Hexagonal BaLaIn4 from first principles

This crystal was built from BaLaZn4 (P6/mmm; itself a constructed crystal) by replacing Zn by In.

r2SCAN: meta-GGA DFT (our DFT code), gave the structure
HSE06: hybrid DFT (our DFT code), relaxed for itself
PBEsol: plane-wave DFT (our DFT code), relaxed for itself
MACE-MPA-0: machine-learned potential, relaxed for itself

Computing times, on virtual CPUs of a shared AMD EPYC server
Method | k-points | One run
r2SCAN (our DFT code) | 9×9×5 | 37 s on 1 CPU
r2SCAN (VASP) | 9×9×5 | not given
PBEsol (our DFT code) | 9×9×5 | 28 s on 1 CPU
HSE06 (our DFT code) | 7×7×4 | 32 s on 4 CPUs
MACE-MPA-0 | n/a | under 1 s on 1 CPU
One run is the wall time to compute the 6-atom cell from scratch, at fixed geometry with those k-points, plus any analysis of its bands, orbitals and charges, which differs between methods.

A machine-learned potential finds that this structure, once disturbed, distorts and gains at least 6 meV per atom. HSE06 tends to make a metal's bands too wide and its moments too large, so a GGA is often nearer to measurement. The density of states is a broadened average over interpolated bands, and can be 20% or more from the value at the Fermi level itself.

Formation energy (eV/atom): r2SCAN gives −0.599, HSE06 gives −0.563, PBEsol gives −0.501, MACE-MPA-0 gives −0.475
Volume per atom (Å³): r2SCAN gives 31.58, HSE06 gives 32.31, PBEsol gives 29.90, MACE-MPA-0 gives 31.94
Bulk modulus (GPa): PBEsol gives 38, MACE-MPA-0 gives 27
Density of states within 0.4 eV of E_F (states/eV per atom): r2SCAN gives 0.70, HSE06 gives 0.56, PBEsol gives 0.67
Shear modulus (GPa): PBEsol gives 22, MACE-MPA-0 gives 18
Debye temperature from elasticity (K): PBEsol gives 191, MACE-MPA-0 gives 173

It has no band gap in r2SCAN, and the states at the Fermi level are mainly In p and La d. It has none in HSE06 either. r2SCAN+SOC in our DFT code has no result, as it relaxes the crystal to another structure. The hybrid HSE12 in our DFT code has no result, as it relaxes the crystal to another structure.

At 0 K, r2SCAN finds it unstable, with imaginary vibration at the zone centre (down to 83i cm⁻¹).

The crystal is hexagonal, P6/mmm (No. 191), with a = 5.075 Å, c = 8.495 Å. Its sites are In 4h (1/3, 2/3, 0.290); Ba 1a (0, 0, 0); La 1b (0, 0, 1/2).